Relaxed crystal structures

V4As3 (Cmcm), no spin, relaxed in r2SCAN:
{"group": "Cmcm", "cell": {"a": 3.388, "b": 13.69, "c": 17.688}, "sites": [["V", "4a", 0, 0, 0], ["V", "4c", 0, 0.0612, 0.25], ["V", "8f", 0, 0.2672, 0.1605], ["V", "8f", 0, 0.3308, 0.5261], ["V", "8f", 0, 0.4685, 0.1153], ["As", "4c", 0, 0.422, 0.25], ["As", "4c", 0, 0.6998, 0.25], ["As", "8f", 0, 0.1006, 0.1164], ["As", "8f", 0, 0.1568, 0.5772]]}

V4As3 (Cmcm), relaxed in PBEsol:
{"group": "Cmcm", "cell": {"a": 3.335, "b": 13.667, "c": 17.558}, "sites": [["V", "4a", 0, 0, 0], ["V", "4c", 0, 0.0585, 0.25], ["V", "8f", 0, 0.2662, 0.1609], ["V", "8f", 0, 0.3303, 0.5263], ["V", "8f", 0, 0.4684, 0.1161], ["As", "4c", 0, 0.4181, 0.25], ["As", "4c", 0, 0.697, 0.25], ["As", "8f", 0, 0.1003, 0.1166], ["As", "8f", 0, 0.1567, 0.5775]]}

Mo4As3 (C2/m), relaxed in r2SCAN:
{"group": "C2/m", "cell": {"a": 14.508, "b": 3.285, "c": 9.373, "beta": 95.19}, "sites": [["Mo", "2a", 0, 0, 0], ["Mo", "2c", 0, 0, 0.5], ["Mo", "4i", 0.2204, 0, 0.1432], ["Mo", "4i", 0.3463, 0, 0.5687], ["Mo", "4i", 0.4349, 0, 0.2754], ["As", "4i", 0.0712, 0, 0.2573], ["As", "4i", 0.187, 0, 0.6585], ["As", "4i", 0.3665, 0, 0.0203]]}

Ru4As3 (Pnma), relaxed in r2SCAN:
{"group": "Pnma", "cell": {"a": 11.948, "b": 3.563, "c": 10.089}, "sites": [["Ru", "4c", 0.0226, 0.25, 0.1277], ["Ru", "4c", 0.2685, 0.25, 0.5712], ["Ru", "4c", 0.0719, 0.25, 0.4147], ["Ru", "4c", 0.2833, 0.25, 0.3023], ["As", "4c", 0.3804, 0.25, 0.7654], ["As", "4c", 0.1258, 0.25, 0.923], ["As", "4c", 0.3723, 0.25, 0.0893]]}

Tc4As3 (Pnma), relaxed in r2SCAN:
{"group": "Pnma", "cell": {"a": 5.496, "b": 4.032, "c": 18.472}, "sites": [["Tc", "4c", 0.8148, 0.25, 0.2654], ["Tc", "4c", 0.1407, 0.75, 0.3374], ["Tc", "4c", 0.4885, 0.25, 0.385], ["Tc", "4c", 0.8186, 0.75, 0.4751], ["As", "4c", 0.5629, 0.75, 0.2969], ["As", "4c", -0.0396, 0.25, 0.3951], ["As", "4c", 0.3614, 0.75, 0.4581]]}

Ta4As3 (I-43d), relaxed in r2SCAN:
{"group": "I-43d", "cell": {"a": 7.817}, "sites": [["Ta", "16c", 0.0848, 0.0848, 0.0848], ["As", "12a", 0.375, 0, 0.25]]}

Rh4As3 (Pnma), relaxed in r2SCAN:
{"group": "Pnma", "cell": {"a": 12.053, "b": 3.484, "c": 10.327}, "sites": [["Rh", "4c", 0.0246, 0.25, 0.119], ["Rh", "4c", 0.2741, 0.25, 0.569], ["Rh", "4c", 0.0668, 0.25, 0.4125], ["Rh", "4c", 0.2891, 0.25, 0.2919], ["As", "4c", 0.3796, 0.25, 0.7623], ["As", "4c", 0.128, 0.25, 0.9193], ["As", "4c", 0.3692, 0.25, 0.0808]]}

Ir4As3 (Pnma), relaxed in r2SCAN:
{"group": "Pnma", "cell": {"a": 11.989, "b": 3.626, "c": 10.301}, "sites": [["Ir", "4c", 0.0288, 0.25, 0.12], ["Ir", "4c", 0.2684, 0.25, 0.587], ["Ir", "4c", 0.0663, 0.25, 0.4162], ["Ir", "4c", 0.2917, 0.25, 0.3084], ["As", "4c", 0.388, 0.25, 0.769], ["As", "4c", 0.1265, 0.25, 0.9226], ["As", "4c", 0.3681, 0.25, 0.0922]]}
